Relaxed point defects in NaNdTi2O6 (Pmc21)

Each is one defect in a periodic cell, named by the atoms that it adds and removes. Nearby atoms may have rearranged, and its site needn't be the most stable one. Unless it was free, the lattice is the bulk crystal's, which may come from another functional.

O in place of one Nd atom (Na8Nd7O49Ti16, charge -3), loosely relaxed in r2SCAN:
80
Lattice="0 10.8239 0 0 0 -10.9036 -7.7443 5.412 -5.4518" pbc="T T T"
O -7.708 9.875 -15.9
O -7.715 15.214 -15.884
O -5.405 11.071 -14.593
O -5.531 5.23 -14.401
O -5.935 13.723 -14.213
O -5.995 8.635 -14.068
Nd -3.794 4.042 -13.252
Nd -3.849 9.517 -13.298
O -7.699 6.452 -13.197
Ti -5.845 6.858 -13.195
O -7.73 11.834 -13.179
Ti -5.907 12.202 -13.143
Na -7.716 14.896 -13.072
O -3.826 12.543 -12.959
O -3.854 7.158 -12.923
O -5.421 5.274 -11.824
O -2.283 5.272 -11.848
O -5.411 10.684 -11.834
O -2.258 10.679 -11.836
O -1.716 2.52 -11.49
O -5.994 7.928 -11.5
O -1.718 7.906 -11.496
O -5.975 13.322 -11.479
Nd -3.87 6.728 -10.531
Nd -3.847 12.151 -10.545
Na -0.008 1.326 -10.388
Ti -1.767 4.065 -10.394
Ti -5.913 9.43 -10.406
Ti -1.81 9.402 -10.416
O -7.731 9.848 -10.41
Ti -5.916 14.892 -10.415
O -7.741 15.243 -10.409
O -3.845 3.681 -10.288
Na -7.713 6.771 -10.257
O -3.84 9.098 -10.283
Na -0.023 6.769 -10.237
O -2.254 5.574 -9.154
O -5.448 5.564 -9.139
O -5.401 10.974 -9.118
O -2.265 10.992 -9.115
O -1.725 2.941 -8.762
O -5.948 8.316 -8.8
O -1.742 8.33 -8.774
O -5.955 13.74 -8.746
Nd -3.852 4.116 -7.858
Nd -3.854 9.469 -7.825
O -7.737 11.817 -7.752
Ti -1.799 1.388 -7.677
O -7.705 6.432 -7.706
O -3.847 7.09 -7.682
Ti -5.917 12.169 -7.693
Ti -5.817 6.785 -7.59
Ti -1.876 6.787 -7.608
Na -7.702 9.426 -7.564
Na -7.717 14.903 -7.64
Na -0.059 4.095 -7.505
O -3.83 12.587 -7.549
O -5.573 5.135 -6.516
O -2.139 5.172 -6.503
O -5.406 10.692 -6.432
O -2.253 10.671 -6.426
O -6.055 8.036 -6.148
O -1.648 7.964 -6.116
O -1.698 2.474 -6.013
O -6.009 13.228 -6.005
Nd -3.828 12.094 -5.132
Ti -5.87 14.792 -5.059
Ti -1.881 4.092 -4.988
Ti -1.888 9.376 -4.967
O -3.851 3.643 -4.905
Na -0.011 6.783 -4.865
Ti -5.821 9.406 -4.922
O -3.848 9.25 -4.844
O -5.51 6.545 -4.138
O -2.239 10.993 -3.661
O -2.233 5.504 -3.633
O -1.755 2.904 -3.311
O -1.739 8.352 -3.309
Ti -1.892 6.754 -2.309
Ti -1.789 1.372 -2.24

O in place of one Nd atom (Na8Nd7O49Ti16, charge -5), loosely relaxed in r2SCAN:
80
Lattice="0 10.8239 0 0 0 -10.9036 -7.7443 5.412 -5.4518" pbc="T T T"
Na -7.7 6.737 -15.8
O -5.484 5.538 -14.548
O -5.491 10.993 -14.533
O -5.995 8.355 -14.164
O -5.921 13.764 -14.167
Nd -3.868 4.062 -13.353
O -7.714 6.377 -13.155
Ti -5.853 6.753 -13.191
Nd -3.872 9.547 -13.222
Na -7.711 9.581 -13.068
Ti -6.009 12.196 -13.093
O -3.863 12.556 -12.969
O -3.864 7.164 -12.933
O -5.508 10.686 -11.857
O -2.226 10.685 -11.856
O -5.408 5.232 -11.821
O -2.328 5.23 -11.818
O -5.997 7.886 -11.452
O -1.738 7.889 -11.456
O -1.729 2.498 -11.403
O -6.003 13.317 -11.403
Nd -3.87 12.113 -10.61
Nd -3.872 6.761 -10.524
Ti -1.847 4.047 -10.351
O -0.003 4.42 -10.353
O -3.87 9.209 -10.381
O -7.735 15.23 -10.368
Ti -5.929 9.38 -10.316
Ti -1.821 9.38 -10.318
O -7.724 9.846 -10.278
O -0.017 9.833 -10.269
Ti -5.912 14.872 -10.347
O -3.866 3.624 -10.186
Na -7.664 6.768 -10.116
Na -0.093 6.785 -10.113
O -5.411 5.567 -9.09
O -2.34 5.563 -9.087
O -5.432 11.062 -9.103
O -2.3 11.058 -9.107
O -1.727 8.392 -8.751
O -1.736 2.945 -8.655
O -6.022 8.401 -8.747
O -6.001 13.77 -8.655
O -3.876 7.538 -8.254
Nd -3.871 9.727 -7.874
Nd -3.876 4.049 -7.71
O -7.702 6.537 -7.698
O -0.036 6.535 -7.696
Ti -1.783 1.409 -7.598
Na -7.732 9.388 -7.558
Ti -5.974 12.227 -7.595
Ti -5.524 6.748 -7.488
Ti -2.228 6.747 -7.491
Na -0.024 9.38 -7.546
O -3.86 12.515 -7.412
O -3.875 6.13 -6.61
O -5.903 4.993 -6.547
O -1.848 4.992 -6.548
O -5.482 10.66 -6.367
O -2.254 10.656 -6.372
O -6 7.964 -6.065
O -1.746 7.958 -6.075
O -1.683 2.389 -5.918
O -6.046 13.215 -5.918
Ti -1.829 4.075 -4.972
Nd -3.87 12.122 -5.017
Ti -5.917 14.903 -4.966
O -3.868 3.675 -4.946
Na -0.06 6.747 -4.902
Ti -5.849 9.395 -4.929
Ti -1.926 9.388 -4.935
O -3.866 9.276 -4.76
O -2.245 5.537 -3.643
O -2.236 10.993 -3.634
O -1.813 2.939 -3.266
O -1.738 8.352 -3.267
Ti -1.906 6.76 -2.291
Ti -1.735 1.371 -2.194
O -0.025 6.38 -2.243
Na -0.04 9.579 -2.16

O in place of one Nd atom (Na8Nd7O49Ti16, charge -2, atomic moments summing to 0.8 μB), loosely relaxed in r2SCAN:
80
Lattice="0 10.8239 0 0 0 -10.9036 -7.7443 5.412 -5.4518" pbc="T T T"
O -7.718 9.824 -15.878
O -7.717 15.251 -15.8
O -5.466 11.056 -14.578
O -5.931 13.867 -14.154
O -5.99 8.422 -14.124
Nd -3.814 4.056 -13.285
Nd -3.847 9.535 -13.297
O -7.693 6.381 -13.238
O -7.739 11.893 -13.187
Ti -5.913 12.225 -13.133
Ti -5.88 6.941 -13.004
O -3.861 12.543 -12.983
O -3.9 7.188 -12.849
O -5.451 5.227 -11.912
O -5.461 10.658 -11.853
O -2.303 5.28 -11.827
O -2.266 10.681 -11.838
O -1.747 2.519 -11.508
O -1.698 7.924 -11.499
O -5.978 13.299 -11.456
O -6.075 7.871 -11.414
Nd -3.851 12.156 -10.561
Nd -3.836 6.735 -10.469
Ti -1.788 4.053 -10.391
Ti -1.803 9.42 -10.405
Ti -5.916 14.895 -10.429
Na -0.008 1.364 -10.314
O -3.87 3.682 -10.273
O -3.876 9.108 -10.307
Ti -5.924 9.479 -10.336
Na -0.056 6.73 -10.234
O -5.472 5.565 -9.172
O -2.246 5.542 -9.141
O -5.427 10.985 -9.128
O -2.303 10.976 -9.109
O -1.743 2.901 -8.775
O -5.95 8.348 -8.754
O -1.802 8.309 -8.794
O -5.986 13.736 -8.734
Nd -3.857 4.102 -7.843
Nd -3.847 9.462 -7.825
Ti -1.775 1.367 -7.667
O -7.725 6.452 -7.72
O -3.873 7.062 -7.689
Ti -5.912 12.2 -7.69
Na -0.042 4.134 -7.562
Ti -5.829 6.752 -7.58
Ti -1.898 6.777 -7.592
Na -7.73 9.426 -7.576
Na -0.035 9.447 -7.575
O -3.883 12.569 -7.527
O -5.646 5.091 -6.552
O -2.133 5.167 -6.504
O -5.454 10.642 -6.428
O -2.257 10.67 -6.423
O -6.055 7.934 -6.076
O -1.687 7.962 -6.119
O -1.707 2.47 -6.04
O -6.043 13.213 -5.972
Nd -3.825 12.081 -5.124
Ti -1.881 4.091 -4.983
Ti -5.824 9.396 -4.976
Ti -1.89 9.376 -4.957
O -0.004 9.812 -4.968
Ti -5.885 14.778 -5.037
O -3.88 3.648 -4.902
O 0 4.44 -4.934
Na -0.019 6.803 -4.857
O -3.867 9.298 -4.837
Na -0.025 1.355 -4.732
O -4.429 6.453 -4.531
O -5.314 5.703 -3.813
O -2.238 10.985 -3.661
O -2.227 5.483 -3.606
O -1.778 2.891 -3.338
O -1.773 8.338 -3.307
O -0.008 6.404 -2.288
Ti -1.868 6.754 -2.276
Ti -1.802 1.379 -2.233
Na -0.001 9.504 -2.183

O in place of one Nd atom (Na8Nd7O49Ti16, charge -4, atomic moments summing to 0.9 μB), loosely relaxed in r2SCAN:
80
Lattice="0 10.8239 0 0 0 -10.9036 -7.7443 5.412 -5.4518" pbc="T T T"
Na -7.713 6.73 -15.785
O -7.741 9.833 -15.8
O -5.496 5.535 -14.546
O -5.468 10.99 -14.523
O -5.987 8.356 -14.166
O -5.912 13.751 -14.171
Nd -3.87 4.085 -13.351
O -7.717 6.391 -13.15
Ti -5.855 6.753 -13.191
Nd -3.872 9.517 -13.231
Na -7.719 9.552 -13.055
Ti -5.973 12.192 -13.092
O -3.862 12.567 -12.951
O -3.864 7.14 -12.93
O -5.42 5.231 -11.821
O -2.318 5.227 -11.819
O -5.48 10.678 -11.837
O -2.256 10.677 -11.838
O -5.985 7.892 -11.454
O -1.749 7.893 -11.457
O -1.726 2.49 -11.408
O -6.006 13.31 -11.407
Nd -3.87 12.119 -10.576
Nd -3.87 6.736 -10.526
Ti -1.832 4.041 -10.358
Ti -5.925 14.867 -10.354
O -7.741 15.235 -10.361
O -3.87 9.16 -10.301
Ti -5.92 9.377 -10.323
Ti -1.829 9.375 -10.323
O -7.72 9.837 -10.292
O -0.022 9.825 -10.286
O -3.865 3.642 -10.187
Na -7.688 6.768 -10.155
Na -0.064 6.776 -10.15
O -5.424 5.57 -9.092
O -2.32 5.567 -9.091
O -5.432 11.04 -9.083
O -2.302 11.035 -9.087
O -1.747 2.945 -8.664
O -6.051 8.364 -8.744
O -1.697 8.356 -8.749
O -5.989 13.77 -8.664
O -3.874 7.482 -8.17
Nd -3.872 9.714 -7.827
Nd -3.875 4.071 -7.739
O -7.714 6.514 -7.704
O -0.025 6.51 -7.703
Ti -1.788 1.408 -7.602
Ti -5.966 12.228 -7.598
Ti -5.693 6.762 -7.529
Ti -2.063 6.76 -7.529
Na -0.01 9.405 -7.548
O -3.861 12.534 -7.429
O -3.875 6.294 -6.683
O -5.873 5.026 -6.536
O -1.875 5.027 -6.537
O -5.48 10.672 -6.356
O -2.257 10.669 -6.361
O -6.037 7.966 -6.075
O -1.703 7.963 -6.084
O -1.693 2.406 -5.926
O -6.036 13.232 -5.925
O -3.868 3.712 -4.962
Ti -1.828 4.076 -4.969
Nd -3.869 12.145 -5.028
Ti -5.919 14.903 -4.963
Na -0.049 6.744 -4.88
Ti -5.85 9.392 -4.928
Ti -1.924 9.386 -4.932
O -3.865 9.254 -4.785
O -2.232 5.531 -3.64
O -2.257 10.988 -3.624
O -1.826 2.924 -3.273
O -1.748 8.353 -3.267
Ti -1.902 6.76 -2.289
Ti -1.776 1.368 -2.194
O -0.022 6.396 -2.24
Na -0.029 9.551 -2.151
Na -0.014 4.002 -2.116

O in place of one Nd atom (Na8Nd7O49Ti16, charge -6, atomic moments summing to 0.9 μB), loosely relaxed in r2SCAN:
80
Lattice="0 10.8239 0 0 0 -10.9036 -7.7443 5.412 -5.4518" pbc="T T T"
Na -7.686 6.746 -15.785
O -5.475 5.539 -14.561
O -5.494 11.012 -14.544
O -6.005 8.368 -14.161
O -5.939 13.777 -14.153
Nd -3.87 4.072 -13.351
O -7.718 6.389 -13.178
Ti -5.836 6.754 -13.185
Nd -3.871 9.537 -13.239
Na -7.716 9.572 -13.073
Ti -6.017 12.201 -13.095
O -3.866 12.564 -12.976
O -3.869 7.175 -12.928
O -5.501 10.677 -11.869
O -2.237 10.677 -11.869
O -5.421 5.226 -11.823
O -2.321 5.226 -11.823
O -1.729 2.479 -11.4
O -6.003 7.882 -11.439
O -1.735 7.885 -11.445
O -6.012 13.299 -11.399
Nd -3.872 12.111 -10.619
Nd -3.872 6.756 -10.53
O -0.01 4.415 -10.355
O -3.871 9.202 -10.373
O -7.73 15.227 -10.364
Ti -1.838 4.037 -10.337
Ti -5.928 9.38 -10.314
Ti -1.82 9.381 -10.315
O -0.021 9.844 -10.277
O -7.721 9.851 -10.28
Ti -5.908 14.86 -10.335
O -3.872 3.613 -10.186
Na -7.662 6.749 -10.126
Na -0.087 6.765 -10.128
O -5.403 5.572 -9.093
O -2.346 5.567 -9.09
O -5.428 11.064 -9.115
O -2.309 11.06 -9.118
O -1.731 2.957 -8.655
O -6.027 8.406 -8.741
O -1.719 8.399 -8.744
O -6.01 13.783 -8.652
O -3.874 7.543 -8.25
Nd -3.871 9.734 -7.863
Nd -3.875 4.038 -7.72
O -7.701 6.527 -7.705
O -0.042 6.524 -7.705
Ti -1.777 1.393 -7.595
Ti -5.974 12.216 -7.59
Ti -5.525 6.75 -7.482
Ti -2.225 6.749 -7.481
Na -7.724 9.407 -7.521
Na -0.027 9.406 -7.514
O -3.864 12.521 -7.415
O -3.875 6.119 -6.616
O -5.898 4.99 -6.548
O -1.848 4.988 -6.549
O -5.505 10.67 -6.395
O -2.232 10.664 -6.396
O -5.995 7.946 -6.067
O -1.747 7.945 -6.072
O -1.683 2.39 -5.908
O -6.051 13.218 -5.908
Ti -1.828 4.074 -4.97
Nd -3.87 12.11 -5.041
Ti -5.916 14.905 -4.964
O -3.868 3.662 -4.935
Na -0.065 6.746 -4.882
Ti -5.839 9.385 -4.911
Ti -1.915 9.383 -4.914
O -3.869 9.305 -4.777
O -2.258 5.537 -3.657
O -2.238 11.01 -3.643
O -1.801 2.952 -3.252
O -1.735 8.364 -3.263
O -0.022 6.39 -2.264
Ti -1.917 6.755 -2.283
Ti -1.729 1.378 -2.192
Na -0.034 9.574 -2.163

O in place of one Ti atom (Na8Nd8O49Ti15, charge +2), loosely relaxed in r2SCAN:
80
Lattice="0 10.8239 0 0 0 -10.9036 -7.7443 5.412 -5.4518" pbc="T T T"
Na -7.65 6.793 -15.684
O -7.684 9.611 -15.636
O -5.459 10.912 -14.535
O -5.354 5.854 -14.376
O -5.923 13.848 -14.091
O -5.847 8.052 -14.044
O -5.476 6.884 -13.461
Nd -3.687 3.997 -13.317
Nd -3.824 9.575 -13.163
O -7.729 11.804 -13.161
Ti -5.893 12.197 -13.072
Na -7.621 9.25 -12.972
O -3.896 12.481 -13.024
O -3.792 7.229 -12.856
O -2.162 5.327 -11.808
O -5.466 10.666 -11.838
O -2.267 10.764 -11.804
O -1.815 2.646 -11.694
O -1.846 8.029 -11.656
O -4.865 4.83 -11.453
O -6.041 13.234 -11.358
O -5.942 7.866 -11.237
O -4.036 3.933 -10.586
Nd -3.836 12.157 -10.56
Nd -3.834 6.814 -10.462
Ti -1.733 4.066 -10.418
Ti -5.877 9.382 -10.385
Ti -1.84 9.497 -10.375
Na -0.087 6.669 -10.31
O -3.869 9.164 -10.275
O -0.021 9.854 -10.33
Ti -6.128 14.738 -10.227
O -2.283 2.788 -9.079
O -5.514 5.533 -9.088
O -2.264 5.473 -9.108
O -2.391 10.886 -9.094
O -5.397 11.048 -9.082
O -1.795 8.215 -8.905
O -5.936 8.391 -8.626
O -6.04 13.794 -8.645
O -0.216 1.126 -7.798
Nd -3.84 9.436 -7.813
Ti -1.91 1.352 -7.71
Nd -3.868 4.137 -7.732
Ti -5.902 6.773 -7.689
Ti -1.788 6.752 -7.714
Na -0.013 9.611 -7.702
O -7.713 11.759 -7.652
Ti -5.839 12.149 -7.694
O -3.879 7.031 -7.626
O -4.034 12.615 -7.38
O -2.273 5.335 -6.381
O -5.466 10.62 -6.375
O -5.515 5.249 -6.309
O -2.386 10.755 -6.344
O -1.845 2.672 -6.228
O -1.857 8.007 -6.189
O -5.898 7.876 -5.975
O -6.112 13.23 -5.898
Na -0.065 1.376 -5.198
Nd -3.803 6.724 -5.185
O -0.042 9.913 -5.164
Ti -1.785 4.055 -5.001
Na -0.094 6.694 -4.955
Ti -1.874 9.449 -4.954
Ti -5.791 9.465 -5.019
Nd -3.84 12.2 -5.011
Ti -5.942 14.718 -4.964
O -0.009 4.406 -4.941
O -3.957 3.792 -4.823
O -3.881 9.079 -4.744
O -2.287 5.547 -3.654
O -2.28 10.902 -3.637
O -1.83 2.797 -3.5
O -1.65 8.249 -3.457
Ti -1.719 6.755 -2.26
O -0.002 1.009 -2.218
Ti -1.79 1.356 -2.238
Na -0.039 4.001 -2.247
Na -0.053 9.474 -2.009

O in place of one Ti atom (Na8Nd8O49Ti15, charge +4), loosely relaxed in r2SCAN:
80
Lattice="0 10.8239 0 0 0 -10.9036 -7.7443 5.412 -5.4518" pbc="T T T"
O -7.688 9.589 -15.663
Na -7.546 6.797 -15.577
O -5.486 10.941 -14.586
O -5.312 5.916 -14.324
O -5.931 13.886 -14.086
O -5.827 8.151 -13.957
O -5.459 6.93 -13.359
Nd -3.679 4.001 -13.293
Nd -3.765 9.583 -13.21
O -7.723 11.86 -13.183
Na -7.696 9.406 -13.093
Ti -5.882 12.245 -13.099
O -3.897 12.453 -13.078
O -3.999 7.218 -12.797
O -5.509 10.612 -11.927
O -1.839 2.723 -11.799
O -2.173 5.406 -11.767
O -1.933 8.107 -11.798
O -2.257 10.816 -11.804
O -4.857 4.867 -11.435
O -5.978 13.199 -11.366
O -4.011 3.946 -10.611
Nd -3.773 12.203 -10.567
O -7.726 9.856 -10.461
Ti -1.729 4.069 -10.427
O -3.931 9.183 -10.365
Ti -1.829 9.501 -10.411
Ti -5.829 9.669 -10.382
O -0.017 9.832 -10.361
Na -0.056 6.65 -10.264
Nd -3.759 6.791 -10.341
O -6.079 7.715 -10.289
Ti -6.082 14.728 -10.212
O -2.276 2.734 -9.154
O -2.23 5.398 -9.056
O -1.871 8.122 -9.053
O -2.374 10.835 -9.093
O -5.422 10.999 -9.117
O -5.44 5.412 -8.995
O -6.016 8.208 -8.89
O -6.039 13.747 -8.652
Nd -3.789 9.441 -7.771
O -0.188 1.143 -7.745
Ti -1.88 1.351 -7.728
Nd -3.779 4.074 -7.671
O -7.727 6.383 -7.671
Ti -1.78 6.764 -7.709
O -3.895 7.038 -7.65
Na -7.743 9.367 -7.683
Na -0.003 9.631 -7.66
O -7.724 11.763 -7.697
Ti -5.874 6.569 -7.568
Ti -5.847 12.178 -7.648
O -4.03 12.55 -7.429
O -5.496 10.614 -6.431
O -1.892 2.766 -6.331
O -5.489 5.258 -6.26
O -2.259 5.409 -6.343
O -1.871 8.107 -6.324
O -2.34 10.8 -6.345
O -5.894 7.93 -6.108
O -6.095 13.198 -5.904
Na -0.289 1.306 -5.156
Nd -3.75 6.781 -5.131
O -0.017 9.859 -5.125
Ti -1.766 4.073 -4.999
Ti -5.791 9.498 -5.044
Ti -1.858 9.459 -4.972
Nd -3.81 12.181 -5.003
Na -0.126 6.767 -4.945
Ti -5.946 14.686 -4.935
O -3.974 3.777 -4.834
O -3.891 9.139 -4.826
O -2.222 10.875 -3.65
O -1.815 2.743 -3.595
O -2.292 5.491 -3.626
O -1.796 8.148 -3.573
Ti -1.758 1.359 -2.244
Ti -1.717 6.725 -2.239
Na -0.11 9.429 -2.065

O in place of one Ti atom (Na8Nd8O49Ti15, charge -2), loosely relaxed in r2SCAN:
80
Lattice="0 10.8239 0 0 0 -10.9036 -7.7443 5.412 -5.4518" pbc="T T T"
O -7.724 15.184 -15.868
Na -7.733 12.204 -15.69
O -5.459 10.908 -14.53
O -5.988 13.637 -14.194
O -6.754 7.181 -14.129
O -6.259 8.573 -14.038
Nd -3.907 4.098 -13.298
Nd -3.926 9.429 -13.226
Na -7.452 15.253 -13.182
O -3.73 7.136 -13.078
Ti -5.939 12.159 -13.087
O -7.636 6.841 -13.046
O -3.869 12.527 -12.987
O -2.338 5.22 -11.859
O -5.448 5.081 -11.78
O -2.277 10.631 -11.817
O -5.397 10.666 -11.788
O -1.793 2.489 -11.452
O -1.724 7.853 -11.432
O -6.003 13.214 -11.411
O -5.853 8.003 -11.286
Nd -3.975 6.709 -10.715
Na -0.101 1.222 -10.6
O -0.024 4.467 -10.557
Na -7.551 6.685 -10.62
Nd -3.847 12.115 -10.549
Ti -1.847 4.053 -10.418
Ti -1.828 9.37 -10.386
O -7.741 9.849 -10.364
Ti -5.898 14.801 -10.42
Ti -5.903 9.465 -10.325
O -3.878 3.648 -10.204
O -3.779 9.104 -10.17
O -5.485 5.629 -9.123
O -2.326 5.634 -9.14
O -2.161 11.041 -9.086
O -5.325 11.012 -9.043
O -1.759 3.02 -8.716
O -1.673 8.373 -8.662
O -5.979 13.762 -8.668
O -5.964 8.419 -8.589
Nd -3.886 4.139 -7.837
Nd -3.799 9.49 -7.797
Ti -1.912 1.477 -7.692
O -0.015 6.331 -7.666
Ti -5.906 6.805 -7.68
Ti -1.846 6.789 -7.672
O -7.715 11.766 -7.704
Ti -5.941 12.209 -7.639
Na -7.734 14.915 -7.583
O -3.873 7.126 -7.481
O -3.796 12.6 -7.503
Na -0.111 4.019 -7.322
O -5.48 5.213 -6.43
O -2.272 5.219 -6.39
O -5.383 10.623 -6.37
O -2.244 10.673 -6.364
O -1.671 2.446 -5.968
O -1.799 7.868 -5.977
O -5.947 13.19 -5.985
O -5.993 7.838 -5.889
Nd -3.864 12.099 -5.066
Nd -3.91 6.693 -5.036
Ti -5.938 9.459 -4.978
O -0.008 9.8 -4.963
Ti -5.876 14.854 -4.956
O -3.808 3.588 -4.902
Ti -1.846 3.991 -4.934
Ti -1.818 9.416 -4.936
Na -0.057 6.761 -4.806
O -3.902 9.043 -4.73
O -5.315 5.298 -3.772
O -2.258 5.545 -3.68
O -2.299 10.944 -3.624
O -1.778 2.914 -3.265
O -1.663 8.339 -3.28
O -0.008 1.023 -2.18
Ti -1.874 1.359 -2.244
Ti -1.873 6.792 -2.25
Na -0.065 4.056 -2.133

O in place of one Ti atom (Na8Nd8O49Ti15, charge -4), loosely relaxed in r2SCAN:
80
Lattice="0 10.8239 0 0 0 -10.9036 -7.7443 5.412 -5.4518" pbc="T T T"
Na -7.636 6.715 -15.811
Na -7.712 12.197 -15.74
O -5.389 11.095 -14.596
O -5.909 8.616 -14.241
O -5.961 13.748 -14.197
O -7.681 6.968 -13.589
Nd -3.924 4.216 -13.338
Nd -3.922 9.403 -13.288
O -7.728 11.807 -13.196
O -3.708 7.107 -13.059
Ti -5.879 12.177 -13.133
Na -7.622 9.233 -12.911
O -3.847 12.65 -12.939
Na -7.663 14.572 -12.895
O -2.302 5.225 -11.872
O -5.385 10.692 -11.855
O -5.385 5.1 -11.753
O -2.305 10.663 -11.838
O -1.693 2.462 -11.426
O -1.716 7.879 -11.443
O -5.919 7.999 -11.356
O -6.048 13.258 -11.433
Nd -3.964 6.719 -10.715
O -0.007 4.479 -10.5
Na -7.585 6.698 -10.481
O -0.001 9.825 -10.491
Nd -3.847 12.143 -10.529
Ti -1.82 4.006 -10.361
Ti -1.846 9.428 -10.395
Ti -5.897 9.459 -10.38
O -7.728 9.898 -10.432
Ti -5.885 14.827 -10.407
O -3.861 3.643 -10.223
O -3.82 9.097 -10.239
O -2.333 5.659 -9.164
O -5.445 5.631 -9.129
O -5.368 11.023 -9.1
O -2.263 10.995 -9.12
O -1.794 3.081 -8.723
O -5.981 8.41 -8.675
O -1.707 8.372 -8.713
O -5.952 13.768 -8.688
Nd -3.868 4.084 -7.836
Nd -3.857 9.527 -7.811
Ti -1.76 1.346 -7.654
Ti -5.911 6.813 -7.682
Ti -1.857 6.766 -7.712
O -7.696 11.784 -7.7
Ti -5.89 12.2 -7.625
Na -7.712 14.923 -7.602
O -3.847 7.174 -7.497
O -3.794 12.587 -7.541
O -0.13 0.476 -7.209
O -5.469 5.251 -6.458
O -2.274 5.278 -6.415
O -5.374 10.699 -6.407
O -2.381 10.669 -6.325
O -1.641 2.5 -6.011
O -5.975 7.885 -6.012
O -1.688 7.921 -6.019
O -5.94 13.276 -6.01
Nd -3.902 6.734 -5.067
Nd -3.848 12.16 -5.129
Ti -1.815 4.032 -4.961
O -3.8 3.674 -4.918
Ti -5.919 9.431 -4.892
Ti -1.833 9.431 -4.936
O -0.002 9.818 -4.894
Ti -5.908 14.919 -4.931
Na -0.022 6.783 -4.763
O -3.822 9.071 -4.81
O -5.377 5.462 -3.826
O -2.231 5.591 -3.715
O -2.314 11.001 -3.622
O -1.753 2.956 -3.283
O -1.681 8.359 -3.27
O -0.001 1.028 -2.253
Ti -1.875 1.399 -2.229
Ti -1.843 6.791 -2.221
Na -0.029 4.052 -2.05

O in place of one Ti atom (Na8Nd8O49Ti15, charge +1, atomic moments summing to 0.9 μB), loosely relaxed in r2SCAN:
80
Lattice="0 10.8239 0 0 0 -10.9036 -7.7443 5.412 -5.4518" pbc="T T T"
Na -7.735 6.846 -15.703
O -7.739 15.364 -15.711
O -7.678 9.631 -15.633
O -5.399 5.815 -14.46
O -5.46 10.898 -14.512
O -5.915 8.018 -14.101
O -5.918 13.828 -14.1
O -5.846 6.779 -13.566
Nd -3.664 4.061 -13.339
Nd -3.836 9.469 -13.166
O -7.726 11.801 -13.169
Ti -5.882 12.194 -13.074
Na -7.653 9.304 -12.999
O -3.893 12.542 -13.006
O -3.595 7.165 -12.9
O -2.121 5.281 -11.816
O -5.422 10.67 -11.836
O -2.259 10.723 -11.827
O -1.77 2.592 -11.641
O -4.866 4.783 -11.457
O -1.59 8.013 -11.496
O -5.882 7.876 -11.31
O -6.078 13.221 -11.341
O -4.031 3.904 -10.574
Nd -3.81 6.786 -10.557
Nd -3.829 12.148 -10.571
O -7.725 9.792 -10.454
Ti -1.726 4.066 -10.425
Ti -5.856 9.373 -10.406
Ti -1.794 9.462 -10.37
Na -0.036 6.643 -10.339
O -3.827 9.124 -10.306
Ti -6.15 14.723 -10.233
O -5.501 5.545 -9.114
O -2.254 5.514 -9.127
O -2.429 10.922 -9.092
O -5.389 11.035 -9.086
O -2.273 2.81 -9.048
O -1.774 8.293 -8.793
O -5.948 8.393 -8.664
O -6.048 13.8 -8.644
Nd -3.882 4.152 -7.757
Nd -3.856 9.426 -7.842
O -0.287 1.086 -7.729
Ti -5.906 6.767 -7.72
Ti -1.788 6.762 -7.707
Na -0.036 9.59 -7.679
Ti -5.889 12.134 -7.682
Ti -1.979 12.176 -7.702
O -3.878 7.041 -7.609
O -7.679 11.742 -7.63
O -4.03 12.632 -7.362
O -5.534 5.257 -6.352
O -2.265 5.314 -6.407
O -5.447 10.627 -6.356
O -2.442 10.725 -6.337
O -1.876 2.646 -6.174
O -1.835 7.969 -6.102
O -5.922 7.892 -6.006
O -6.107 13.281 -5.897
Na -0.026 1.402 -5.246
Nd -3.809 6.702 -5.186
O -0.054 9.941 -5.167
Ti -1.772 4.064 -4.998
Ti -5.787 9.45 -5.02
Ti -1.888 9.466 -4.953
Nd -3.874 12.227 -5.001
Na -0.106 6.674 -4.881
Ti -5.96 14.77 -4.942
O -3.957 3.861 -4.816
O -3.889 9.024 -4.713
O -2.188 5.579 -3.699
O -2.335 10.923 -3.641
O -1.832 2.828 -3.469
O -1.59 8.346 -3.377
O -0.008 1.004 -2.262
Ti -1.775 6.844 -2.251
Ti -1.807 1.336 -2.244
Na -0.056 4.01 -2.245
Na -0.023 9.473 -1.955
